Relaxed surfaces of SnMgZnO4 (P4122)

Miller indices refer to the conventional cell with roughly a = 6.1 Å, c = 8.6 Å. A slab's termination, or an adsorbate's site, needn't be the most stable one. Unless it was free, the lattice is the bulk crystal's, which may come from another functional.

A (203) slab (20 Mg, 80 O, 20 Sn and 20 Zn atoms), relaxed in r2SCAN with the first 63 atoms held:
140
Lattice="6.0982 0 0 0 25.1406 0 0 0 26.6053" pbc="T T F"
Zn 4.576 20.335 11.08
Sn 1.626 5.914 11.343
Mg 1.634 18.484 11.343
O 3.122 24.708 11.297
O 5.954 24.697 11.3
O 3.122 12.26 11.388
O 5.954 12.272 11.386
Zn 4.576 16.634 11.606
O 4.587 2.218 11.761
Sn 0 8.576 11.796
Mg 3.049 8.582 11.79
O 1.511 2.321 11.871
O 4.597 14.626 11.906
O 1.501 14.737 12.024
Zn 1.522 0.366 12.129
O 0.145 4.766 12.313
O 2.977 4.763 12.325
Mg 4.464 11.09 12.388
Sn 4.472 23.66 12.388
O 0.145 17.413 12.464
O 2.977 17.417 12.452
Zn 1.522 21.813 12.648
O 1.501 7.442 12.753
O 4.597 7.553 12.871
O 1.511 19.858 12.906
Sn 0 13.603 12.981
Mg 3.049 13.598 12.986
O 4.587 19.962 13.016
Zn 4.576 5.545 13.171
Mg 1.634 3.695 13.434
O 3.122 9.919 13.389
O 5.954 9.907 13.391
Sn 1.626 16.265 13.434
O 3.122 22.612 13.48
O 5.954 22.623 13.477
Zn 4.576 1.845 13.697
O 4.587 12.569 13.853
Sn 0 18.927 13.887
Mg 3.049 18.933 13.882
O 1.511 12.673 13.962
O 4.597 24.978 13.997
O 1.501 25.089 14.115
Zn 1.522 10.718 14.22
O 0.145 15.118 14.405
O 2.977 15.114 14.416
O 2.977 2.628 14.544
Sn 4.472 8.871 14.48
Mg 4.464 21.441 14.48
O 0.145 2.624 14.555
Zn 1.522 7.024 14.74
O 1.501 17.794 14.845
O 1.511 5.069 14.998
O 4.597 17.905 14.963
O 4.587 5.172 15.107
Mg 3.049 23.949 15.078
Sn 0 23.955 15.073
Zn 4.576 15.897 15.263
Sn 1.626 1.476 15.526
Mg 1.634 14.047 15.526
O 3.122 20.271 15.48
O 5.954 20.259 15.483
O 3.122 7.823 15.571
O 5.954 7.834 15.568
Mg 1.614 22.901 7.299
O 4.606 18.933 7.682
O 1.531 19.096 7.853
Zn 4.617 20.843 7.857
O 2.958 21.735 8.004
O 0.176 21.784 8.06
Mg 4.496 15.325 8.54
O 1.501 24.25 8.596
Sn 0.003 18.116 8.747
Mg 3.076 18.151 8.766
O 4.546 24.295 8.808
Zn 1.534 1.127 8.925
O 3.085 14.228 9.181
O 5.895 14.187 9.166
Sn 1.619 20.685 9.19
O 3.102 1.865 9.313
O 6.004 1.787 9.361
Mg 1.619 8.095 9.388
O 1.499 16.963 9.534
O 4.569 16.958 9.504
Sn 6.041 23.44 9.699
Mg 3.049 23.462 9.742
O 4.611 4.303 9.885
O 1.504 4.463 9.981
Zn 1.438 15 10.027
Zn 4.597 6.08 10.096
Mg 4.472 0.825 10.192
O 0.156 7.166 10.237
O 0.14 19.526 10.196
O 2.98 19.54 10.189
O 2.991 7.146 10.265
Sn 4.48 13.316 10.338
O 1.487 22.214 10.508
Mg 3.076 3.271 10.749
O 1.536 9.527 10.668
O 4.585 22.265 10.7
Sn 6.092 3.245 10.789
O 4.615 9.628 10.981
Zn 1.505 11.352 11.066
Zn 4.565 12.194 15.845
O 4.585 22.91 15.796
O 1.521 22.95 15.893
Sn 0.009 4.116 15.991
Mg 3.041 4.124 16.004
O 4.602 10.231 16.007
Zn 1.506 21.123 15.974
O 1.489 10.372 16.207
O 0.089 0.393 16.394
O 3.037 0.359 16.411
O 0.13 13.053 16.538
Mg 4.491 6.677 16.594
O 2.97 13.036 16.586
Sn 4.439 19.082 16.653
Zn 4.586 1.253 16.831
O 1.507 3.041 16.843
Zn 1.397 17.537 16.995
O 4.594 3.154 17.126
O 1.469 15.584 17.109
O 4.562 15.595 17.137
Sn 6.096 9.235 17.235
Mg 3.044 9.234 17.3
O 3.153 5.463 17.608
O 5.953 5.459 17.605
Sn 1.606 11.903 17.682
O 2.935 18.402 17.678
O 5.991 18.48 17.67
Zn 1.53 6.387 17.909
O 4.583 8.175 17.916
O 1.51 8.221 18.043
Sn 6.028 14.535 17.977
Mg 3.067 14.577 18.027
O 3.057 10.845 18.537
O 0.034 10.873 18.487
Sn 4.494 4.457 18.804
O 1.483 13.576 18.875
Zn 4.564 11.854 18.965
O 4.576 13.733 19.094

A (113) slab (20 Mg, 80 O, 20 Sn and 20 Zn atoms), relaxed in r2SCAN with the first 53 atoms held:
140
Lattice="8.6241 0 0 4.3121 15.5462 0 0 0 26.0644" pbc="T T F"
O 5.476 8.722 10.913
O 3.149 0.751 11.045
Mg 7.624 8.733 11.003
Mg 1.001 0.831 11.089
O 7.588 0.987 11.075
O 9.66 8.66 11.142
Zn 4.312 2.387 11.347
O 5.271 11.684 11.529
O 7.665 3.769 11.624
Sn 11.786 11.718 11.604
Sn 1.15 3.825 11.684
O 3.173 3.961 11.683
O 9.763 11.665 11.73
Zn 6.471 5.38 11.943
O 3.173 6.798 12.203
Sn 9.774 6.934 12.202
O 5.451 14.641 12.156
O 7.665 6.99 12.262
Sn 7.474 14.588 12.282
O 9.583 14.621 12.357
Zn 4.312 8.372 12.539
O 1.036 2.1 12.744
O 7.588 9.772 12.811
Mg 9.625 9.928 12.797
O 3.149 10.008 12.841
Mg 7.624 2.026 12.883
O 5.476 2.037 12.973
Zn 6.465 11.359 13.139
O 9.788 5.134 13.304
Mg 3.312 5.145 13.395
O 11.773 12.709 13.436
O 5.348 5.072 13.534
Mg 9.625 12.789 13.481
O 7.588 12.946 13.467
Zn 4.312 14.345 13.738
O 9.583 8.096 13.921
O 3.353 0.181 14.016
Sn 7.474 8.13 13.996
Sn 5.462 0.237 14.076
O 7.485 0.373 14.075
O 5.451 8.077 14.121
Zn 2.159 1.791 14.335
O 9.763 11.053 14.548
O 7.485 3.21 14.594
Sn 5.462 3.346 14.593
O 3.353 3.402 14.653
Sn 3.162 10.999 14.673
O 5.271 11.033 14.748
Zn 8.624 4.784 14.931
O 9.66 14.058 15.135
O 3.276 6.184 15.202
Mg 5.313 6.34 15.188
O 7.461 6.42 15.233
O 9.777 5.979 7.295
Sn 9.734 13.851 7.408
O 11.792 13.856 7.423
O 7.608 14.191 7.377
O 4.981 6.28 7.523
Sn 2.977 6.265 7.711
Zn 6.317 13.021 7.728
O 9.745 9.145 7.905
O 3.415 1.468 8.092
O 7.309 1.5 8.133
O 5.717 9.244 8.191
Mg 7.879 9.174 8.235
Zn 12.528 15.426 8.196
Mg 5.373 1.462 8.311
O 9.746 12.229 8.511
O 7.391 4.382 8.714
O 3.376 4.561 8.743
O 5.143 12.177 8.728
Mg 11.735 12.254 8.685
Zn 2.452 2.943 8.772
Mg 5.434 4.588 8.812
Zn 8.596 5.883 8.884
O 9.573 15.165 9.062
Sn 5.473 7.475 9.19
Sn 7.487 15.34 9.173
O 3.333 7.427 9.319
O 7.514 7.501 9.261
O 5.46 15.171 9.295
Zn 10.692 9.025 9.494
Sn 7.506 2.702 9.792
O 5.427 2.76 9.762
O 7.502 10.441 9.811
Sn 5.46 10.457 9.813
O 3.352 10.586 9.859
O 0.993 2.612 9.965
Zn 8.677 11.962 10.138
O 5.354 5.804 10.375
O 11.883 13.379 10.418
O 7.426 13.61 10.386
Mg 5.284 13.491 10.505
O 9.826 5.604 10.569
Mg 3.359 5.662 10.568
Zn 10.782 14.958 10.819
Mg 7.603 14.014 15.277
Zn 2.177 7.763 15.44
O 5.48 13.979 15.366
Mg 7.666 1.515 15.719
O 5.51 1.561 15.689
O 7.448 9.118 15.85
O 3.251 9.337 15.847
O 1.037 1.368 15.886
Mg 5.316 9.263 15.886
Zn 8.623 10.796 16.115
O 5.3 4.538 16.298
O 11.967 12.174 16.388
O 7.53 12.346 16.438
O 9.743 4.393 16.498
Sn 3.197 4.496 16.502
Sn 5.49 12.185 16.546
Zn 10.721 13.665 16.775
O 11.946 15.3 16.949
O 5.411 7.481 16.953
O 9.568 7.544 17.049
O 7.512 15.235 17.007
Sn 5.462 15.226 17.064
Sn 7.409 7.47 17.176
Zn 4.271 1.295 17.396
Mg 1.128 2.584 17.461
O 7.67 2.616 17.524
Zn 6.779 4.264 17.486
O 5.208 10.481 17.482
O 3.087 2.804 17.563
Mg 3.262 10.481 17.631
O 9.851 10.672 17.658
Mg 9.652 5.749 17.893
O 2.963 5.724 18.128
Zn 3.894 7.362 18.105
O 5.722 13.505 18.099
Mg 7.839 13.543 18.052
O 7.715 5.73 18.155
O 9.733 13.654 18.354
Sn 9.661 8.96 18.531
Sn 7.299 0.915 18.563
O 0.671 0.903 18.731
O 7.825 8.503 18.911
O 2.957 8.843 18.907
O 5.46 1.108 18.969

A (210) slab (16 Mg, 64 O, 16 Sn and 16 Zn atoms), relaxed in r2SCAN:
112
Lattice="8.6221 0 0 0 13.6359 0 0 0 25.3173" pbc="T T F"
O 8.557 4.835 7.07
O 8.557 11.726 7.122
Mg 6.735 11.897 7.504
O 1.988 7.137 7.656
O 6.619 0.099 7.787
Mg 0.005 13.599 7.836
O 2.001 0.225 7.916
Sn 0.165 6.587 7.917
O 6.74 6.933 8.011
Zn 0.779 10.438 8.13
Zn 7.796 3.627 8.191
O 4.221 2.281 8.505
O 4.452 8.999 8.508
Sn 2.201 2.017 8.624
O 8.456 8.831 8.646
O 0.101 2.002 8.675
Sn 6.402 8.779 8.738
Zn 5.433 0.676 9.113
Zn 3.165 7.606 9.056
O 6.33 10.834 9.069
O 2.23 3.974 9.157
Sn 4.248 4.13 9.318
Mg 4.292 10.817 9.284
O 2.252 10.917 9.308
O 6.326 4.104 9.396
Mg 2.169 12.905 9.728
O 4.37 6.041 9.835
O 8.574 6.152 9.92
O 4.248 12.843 9.891
O 0.074 13.003 9.885
Mg 6.501 6.15 9.955
O 2.066 1.3 10.554
Mg 0.01 8.079 10.636
O 6.541 8.109 10.63
Zn 7.526 11.58 10.599
Sn 8.587 1.231 10.653
O 6.526 1.449 10.738
Zn 1.078 4.764 10.65
O 2.08 8.255 10.685
Sn 2.129 10.191 11.226
O 8.536 3.247 11.33
O 4.377 3.523 11.282
O 4.219 10.36 11.287
Sn 6.466 3.432 11.413
O 0.055 10.122 11.399
O 2.23 12.196 11.82
O 6.373 5.398 11.876
Mg 4.325 5.6 11.911
Sn 4.298 12.38 11.888
O 2.258 5.485 12.029
Zn 5.386 8.866 12.015
Zn 3.214 2.022 12.053
O 6.367 12.292 12.079
Mg 2.151 7.467 12.547
O 8.526 0.728 12.612
O 0.086 7.581 12.643
O 4.398 0.601 12.674
O 4.215 7.453 12.705
Mg 6.462 0.715 12.771
O 2.056 9.525 13.239
O 6.569 2.697 13.289
Zn 7.525 6.159 13.264
Zn 1.075 12.951 13.302
Mg 0.014 2.582 13.406
O 2.062 2.784 13.441
Sn 8.609 9.438 13.43
O 6.541 9.622 13.497
Sn 2.155 4.75 13.904
O 4.366 11.696 13.918
O 0.066 4.659 14.036
O 4.225 4.934 13.987
O 8.53 11.458 14.03
Sn 6.44 11.627 14.091
O 2.215 6.732 14.579
O 6.391 13.563 14.632
O 2.229 0.073 14.687
Mg 4.322 0.103 14.681
Zn 5.39 3.418 14.667
Sn 4.276 6.951 14.665
Zn 3.215 10.237 14.718
O 6.377 6.882 14.763
Mg 2.19 2.031 15.363
O 4.263 2.029 15.397
O 4.385 8.815 15.433
O 8.559 8.975 15.427
O 0.059 2.141 15.482
Mg 6.48 8.913 15.589
O 2.015 4.077 15.921
Sn 8.559 4.052 15.999
O 6.563 10.9 16.009
Mg 8.603 11.001 16.033
O 6.541 4.207 16.16
Zn 1.122 7.505 16.205
O 2.019 10.984 16.249
Zn 7.476 0.575 16.261
O 4.412 6.18 16.643
Sn 2.091 13.039 16.579
Sn 6.512 6.165 16.693
O 4.145 12.986 16.671
O 8.532 5.9 16.812
O 0.141 12.818 16.809
Zn 3.485 4.555 17.126
Zn 5.09 11.38 17.188
O 2.429 1.248 17.307
Sn 4.476 1.594 17.4
O 6.312 7.956 17.401
O 2.307 8.083 17.531
Mg 4.316 8.219 17.482
O 6.299 1.044 17.661
Mg 2.424 9.921 17.813
O 4.246 3.347 18.247
O 4.246 10.092 18.196

A (103) slab (16 Mg, 64 O, 16 Sn and 16 Zn atoms), relaxed in r2SCAN with the first 46 atoms held:
112
Lattice="6.0982 0 0 0 20.2245 0 0 0 24.1525" pbc="T T F"
Zn 1.522 3.677 10.167
Zn 4.576 13.785 10.169
Sn 0 0.55 10.45
Mg 3.049 0.557 10.446
Sn 4.472 5.514 10.493
Sn 0 10.478 10.537
Mg 3.049 10.471 10.54
Mg 1.634 15.626 10.493
Zn 1.522 7.35 10.819
Zn 4.576 17.467 10.817
O 4.587 9.224 11.044
O 1.501 19.399 11.008
O 3.122 4.179 11.205
O 5.954 4.19 11.206
O 1.511 9.288 11.18
O 0.145 14.26 11.226
O 2.977 14.267 11.217
O 4.597 19.468 11.155
Mg 4.464 2.755 11.793
Sn 1.626 12.868 11.793
O 3.122 1.332 12.381
O 5.954 1.32 12.38
O 4.597 6.267 12.431
O 0.145 11.476 12.36
O 2.977 11.469 12.369
O 1.511 16.447 12.406
O 4.587 16.511 12.542
O 1.501 6.336 12.578
Zn 4.576 8.269 12.769
Zn 1.522 18.385 12.767
Sn 0 15.258 13.049
Mg 3.049 15.265 13.046
Sn 0 4.961 13.136
Mg 3.049 4.954 13.14
Mg 1.634 10.11 13.093
Sn 4.472 20.222 13.093
Zn 1.522 1.834 13.419
Zn 4.576 11.95 13.417
O 4.587 3.708 13.644
O 1.501 13.883 13.608
O 1.511 3.772 13.78
O 0.145 8.744 13.826
O 2.977 8.751 13.816
O 4.597 13.952 13.754
O 3.122 18.887 13.805
O 5.954 18.899 13.806
O 6.018 12.172 7.145
O 2.983 12.309 7.169
O 0.111 2.255 7.329
O 3.089 2.368 7.286
O 1.58 7.242 7.316
O 4.562 17.191 7.301
O 4.65 7.088 7.415
O 1.472 17.216 7.476
Mg 1.661 1.242 7.897
Mg 3.048 5.999 7.905
Zn 1.556 9.025 7.907
Sn 4.464 11.3 7.893
Zn 4.539 18.965 7.941
Sn 0.111 6.032 7.971
Mg 3.059 15.982 7.971
Sn 6.014 16.012 8.038
Zn 4.652 2.736 8.138
Zn 1.424 12.825 8.079
O 1.542 4.76 8.493
O 1.461 14.763 8.546
O 4.549 14.774 8.535
O 4.628 4.708 8.602
O 5.964 9.712 8.629
O 3.218 9.757 8.559
O 0.102 19.74 8.632
O 2.92 19.808 8.552
Mg 4.51 8.265 9.079
Sn 1.596 18.378 9.146
O 3.148 6.898 9.849
O 2.959 17.015 9.836
O 1.525 1.733 9.884
O 5.962 6.857 9.885
O 4.59 11.804 9.921
O 0.142 16.987 9.869
O 4.586 1.783 9.989
O 1.505 11.837 10.04
Sn 1.63 7.319 14.384
Mg 4.491 17.525 14.404
O 0.155 5.978 15.007
O 5.955 16.034 15.025
O 3.162 16.053 15.033
O 4.592 0.781 15.077
O 2.953 5.934 15.052
O 1.49 0.816 15.288
O 4.579 10.943 15.334
O 1.484 10.957 15.295
Zn 1.438 12.974 15.424
Zn 4.609 2.848 15.49
Mg 3.078 9.571 15.629
Mg 1.61 4.416 15.672
Zn 4.584 6.688 15.665
Sn 0 9.58 15.652
Sn 4.494 14.699 15.664
Zn 1.531 16.827 15.668
Sn 0.01 19.679 15.705
Mg 3.032 19.673 15.693
O 1.538 8.391 16.174
O 4.591 18.536 16.218
O 2.945 3.198 16.443
O 0.157 3.304 16.435
O 4.603 8.476 16.394
O 3.093 13.455 16.436
O 1.527 18.531 16.37
O 5.896 13.488 16.48
Mg 4.496 12.217 16.729
Sn 1.501 1.985 17.169

A (100) slab (8 Mg, 32 O, 8 Sn and 8 Zn atoms), relaxed in r2SCAN with the first 28 atoms held:
56
Lattice="6.0982 0 0 0 8.6221 0 0 0 25.16" pbc="T T F"
O 4.587 6.391 10.281
O 1.511 6.542 10.281
Mg 1.634 0 10.354
O 1.511 2.08 10.426
O 4.587 2.231 10.426
Mg 4.464 4.311 10.354
Sn 0 2.156 11.776
Mg 3.049 2.156 11.769
O 0.145 0.081 11.902
O 2.977 0.075 11.891
O 3.122 4.236 11.891
O 5.954 4.23 11.902
Zn 1.522 5.389 11.881
Zn 4.576 7.544 11.881
O 1.501 2.074 13.258
O 4.597 2.237 13.258
Sn 1.626 0 13.403
Sn 4.472 4.311 13.403
O 4.597 6.386 13.547
O 1.501 6.548 13.547
Zn 4.576 1.078 14.925
Zn 1.522 3.233 14.925
O 3.122 4.386 14.914
O 5.954 4.392 14.904
O 0.145 8.541 14.904
O 2.977 8.547 14.914
Sn 0 6.467 15.029
Mg 3.049 6.467 15.037
O 1.511 2.085 7.111
O 4.587 2.226 7.111
O 4.63 6.087 7.403
O 1.468 6.846 7.403
Sn 1.548 0.221 7.475
Sn 4.551 4.09 7.475
Zn 4.551 1.172 8.782
Zn 1.547 3.139 8.782
O 3.085 4.358 8.816
Mg 3.049 6.467 8.848
O 3.013 8.575 8.816
O 6.043 4.352 8.861
Sn 0 6.467 8.887
O 0.055 8.581 8.861
O 1.528 2.007 16.417
O 4.57 2.304 16.417
O 4.596 6.419 16.415
O 1.502 6.514 16.415
Mg 4.426 4.393 16.667
Mg 1.672 8.54 16.667
Sn 0 2.156 17.649
Mg 3.049 2.156 17.644
Zn 1.572 5.024 17.634
Zn 4.526 7.91 17.634
O 0.075 0.243 18.015
O 3.05 0.284 18.026
O 3.048 4.027 18.026
O 6.023 4.068 18.015

A (212) slab (20 Mg, 80 O, 20 Sn and 20 Zn atoms), relaxed in r2SCAN with the first 56 atoms held:
140
Lattice="10.5607 0 0 -3.5213 13.1734 0 0 0 26.3384" pbc="T T F"
O 1.906 13.124 11.216
O 7.017 13.122 11.183
Mg 1.757 3.191 11.315
O 8.648 6.591 11.348
Sn -0.003 9.785 11.312
O 3.537 6.613 11.373
Zn 3.519 0.232 11.849
Zn 5.279 3.529 11.847
O 6.237 5.319 11.82
Mg 2.7 8.434 11.767
O -0.936 11.602 11.843
O 4.317 11.885 11.769
Mg 7.854 8.502 11.932
O 0.929 5.066 11.965
O 1.774 10.309 12.264
Sn 7.038 0.564 12.387
O 3.414 3.781 12.435
Mg 5.277 7.158 12.384
O 7.14 10.356 12.406
O 8.78 3.847 12.569
Sn 2.696 5.614 12.925
O -0.937 8.985 12.924
Zn -0.004 0.703 13.005
O 0.931 2.439 13.025
O 4.328 8.859 12.999
Zn 5.275 10.588 13.003
O 6.226 2.297 13.06
Sn 7.858 5.676 13.079
O 1.906 7.478 13.521
O 7.017 7.476 13.488
Sn -0.003 4.139 13.617
Mg -1.764 10.719 13.619
O 8.648 0.945 13.653
O 3.537 0.967 13.678
Mg 2.7 2.788 14.071
O -0.936 5.957 14.148
O 4.317 6.239 14.074
O 2.716 12.846 14.125
Mg 7.854 2.856 14.237
Zn -0.002 7.759 14.153
Zn 1.757 11.057 14.152
O -2.592 12.593 14.27
O 1.774 4.664 14.569
Mg 5.277 1.512 14.689
O 7.14 4.71 14.711
Sn 3.516 8.092 14.692
O -0.108 11.309 14.74
O 5.259 11.375 14.874
O 9.623 3.339 15.229
Sn -0.826 13.141 15.23
O 4.328 3.213 15.304
Zn 5.275 4.942 15.308
Zn 7.035 8.231 15.309
O -2.591 9.967 15.329
Sn 7.858 0.031 15.384
O 2.705 9.824 15.364
O 7.802 10.035 7.076
O -0.751 3.575 7.239
Zn 8.941 1.888 7.597
Mg 0.917 6.9 7.624
O 0.139 8.584 7.784
Sn 7.139 11.628 7.841
O 7.145 1.991 7.885
O 1.764 1.994 7.994
Mg 8.895 5.197 8.044
O 9.858 0.244 8.234
Sn 6.013 3.729 8.203
Zn -1.686 8.731 8.243
O 2.623 7.214 8.278
O 4.437 0.567 8.401
O 8.067 6.931 8.413
Sn 0.805 3.698 8.505
O 0.115 5.586 8.808
Zn 0.047 12.168 8.827
Sn 3.519 2.217 9.027
O 5.373 5.607 9.044
Mg 1.754 8.863 8.956
O -1.887 12.23 9.062
O 3.574 12.26 9.126
Mg 6.278 0.879 9.273
O 7.76 4.341 9.401
Zn 3.529 6.055 9.44
O 2.589 4.088 9.462
Mg 0.845 0.945 9.617
O 6.234 10.948 9.554
O 0.94 10.708 9.659
Zn 5.238 9.307 9.935
O 5.274 2.738 9.952
Sn 7.004 6.233 9.995
O 0.032 2.777 10.108
O 3.38 9.439 10.114
Mg 5.247 12.784 10.058
O -1.787 9.533 10.272
O 2.561 1.439 10.632
Sn 2.704 11.305 10.606
O 7.876 1.319 10.697
Zn 8.688 3.077 10.702
Zn -0.008 6.391 10.742
O 0.936 8.096 10.723
O 6.248 7.97 10.776
Sn -2.689 11.328 10.827
O 7.026 1.814 15.754
O 1.947 1.833 15.879
Mg 8.766 5.048 15.879
O 5.155 8.495 15.947
Sn 7.074 11.682 15.915
O 0.066 8.403 16.114
O 9.658 0.302 16.388
O 4.307 0.632 16.367
Zn 0.074 2.077 16.427
O 2.718 7.113 16.436
Zn 1.76 5.302 16.482
O 7.906 6.882 16.493
Mg -0.787 10.391 16.63
Mg 4.304 10.413 16.651
O -1.761 12.174 16.809
Mg 1.765 9.158 16.993
Sn 3.614 2.61 17.104
O -0.138 5.614 17.115
O 3.663 12.33 17.122
O 5.192 5.719 17.225
Zn 1.662 12.337 17.258
Sn -0.977 7.438 17.535
Zn 6.912 2.491 17.611
O 7.795 4.282 17.592
Sn 4.367 7.538 17.601
O 0.882 10.735 17.587
O 2.321 3.962 17.702
O 6.081 10.994 17.671
Sn 6.98 6.014 18.128
O -1.691 9.194 18.119
O 3.467 9.187 18.083
Mg 5.324 12.927 18.115
O 9.856 2.435 18.282
O 5.157 2.569 18.301
Zn 7.029 9.451 18.296
Mg -0.98 4.402 18.494
O 8.582 1.683 18.566
O 6.081 7.753 18.741
O 8.758 6.272 19.093

A (221) slab (20 Mg, 80 O, 20 Sn and 20 Zn atoms), relaxed in r2SCAN with the first 55 atoms held:
140
Lattice="8.6241 0 0 4.3121 17.7751 0 0 0 25.4925" pbc="T T F"
Sn 9.774 8.642 10.846
O 5.476 17.463 10.781
Mg 7.624 17.531 10.841
O 3.173 8.542 10.939
O 7.665 8.724 10.853
O 9.66 17.571 10.993
Zn 8.624 14.114 11.181
O 7.461 1.936 11.343
O 9.583 10.658 11.336
Mg 5.313 1.847 11.364
Sn 7.474 10.734 11.369
O 3.276 1.741 11.48
O 5.451 10.779 11.498
Zn 6.471 7.318 11.7
O 5.451 3.857 11.903
O 3.276 12.895 11.921
Sn 7.474 3.902 12.032
Mg 5.313 12.788 12.037
O 9.583 3.978 12.064
O 7.461 12.7 12.058
Zn 8.624 0.522 12.22
O 5.348 14.84 12.408
O 7.665 5.912 12.548
O 3.173 6.094 12.462
Sn 9.774 5.993 12.555
O 9.788 14.948 12.62
Mg 11.936 14.88 12.56
Zn 10.777 11.5 12.746
Mg 3.312 8.121 12.933
O 9.788 8.052 12.873
Sn 9.774 17.007 12.938
O 7.665 17.089 12.944
O 11.798 16.906 13.03
O 5.348 8.16 13.085
Zn 4.312 4.703 13.272
O 5.271 1.248 13.428
O 7.461 10.301 13.435
Sn 3.162 1.323 13.461
Mg 5.313 10.212 13.455
O 1.139 1.368 13.59
O 3.276 10.105 13.571
Zn 6.471 15.682 13.792
O 7.588 3.484 14.013
O 5.451 12.221 13.995
O 3.149 3.289 14.149
Mg 1.001 3.378 14.129
Sn 7.474 12.267 14.123
O 9.583 12.342 14.156
Zn 8.624 8.887 14.312
O 9.66 5.43 14.499
O 7.665 14.276 14.64
Sn 9.774 14.358 14.646
O 11.798 14.458 14.554
O 5.476 5.538 14.711
Mg 7.624 5.469 14.652
O 3.313 3.039 7.043
O 9.811 4.945 7.714
O 7.589 14.058 7.687
Sn 3.131 4.841 7.843
O 5.244 5.069 7.925
Mg 9.424 14.182 8.01
Zn 4.07 1.888 8.213
O 7.4 7.199 8.231
O 9.605 16.019 8.173
Mg 7.613 15.993 8.294
O 3.391 6.863 8.356
Sn 5.42 7.038 8.441
O 5.547 16.115 8.447
O 7.691 0.454 8.674
Zn 8.732 5.989 8.748
O 5.526 9.052 8.696
Sn 1.097 0.305 8.829
O 3.122 0.26 8.776
Mg 7.538 9.08 8.785
Zn 6.804 12.803 8.759
O 9.516 9.264 8.97
O 3.141 11.378 9.215
O 0.946 2.26 9.276
Sn 7.543 2.386 9.327
Mg 9.757 11.14 9.33
O 5.537 2.365 9.387
O 7.641 11.224 9.38
Zn 10.718 16.813 9.431
O 9.822 13.248 9.668
O 3.315 4.463 9.889
Mg 5.346 4.471 9.881
Zn 4.298 9.853 9.921
O 5.3 13.387 9.946
O 7.472 4.295 9.963
Sn 3.22 13.179 9.964
Mg 3.279 6.501 10.385
O 5.34 6.459 10.416
O 11.972 15.233 10.353
Sn 5.452 15.41 10.402
O 7.493 15.501 10.39
Zn 2.131 3.191 10.619
O 9.776 6.591 10.574
Zn 6.448 2.096 14.786
O 9.771 16.398 15.002
Mg 11.957 16.502 14.998
Sn 5.461 7.603 15.053
O 5.36 16.556 15.126
O 7.499 7.514 15.162
O 3.351 7.788 15.205
Sn 3.23 9.839 15.52
Zn 4.339 13.08 15.469
O 7.547 0.718 15.643
Mg 0.995 0.777 15.59
O 3.16 0.938 15.618
O 5.312 9.646 15.576
O 9.842 9.789 15.887
Zn 2.048 6.274 15.992
O 1.187 2.796 16.15
Sn 3.195 2.932 16.145
Mg 9.77 11.832 16.151
O 7.684 11.854 16.16
O 5.228 2.943 16.274
O 3.14 11.67 16.268
Zn 8.484 17.266 16.471
Sn 5.384 4.954 16.653
Zn 6.824 10.202 16.716
O 9.569 13.839 16.672
Mg 7.477 13.87 16.669
O 3.352 4.815 16.835
O 7.408 4.948 16.759
O 5.502 13.927 16.811
O 5.548 6.906 17.047
Sn 5.463 15.911 17.04
O 12.016 16.003 17.127
Mg 7.598 7.04 17.2
O 7.461 15.797 17.246
Zn 8.285 3.314 17.252
O 9.589 6.97 17.349
Mg 9.444 8.809 17.502
Zn 10.2 15.445 17.466
O 0.856 0.058 17.614
Sn 7.415 0.334 17.634
O 7.614 8.993 17.841
O 9.874 17.307 17.881
O 7.45 2.12 18.396
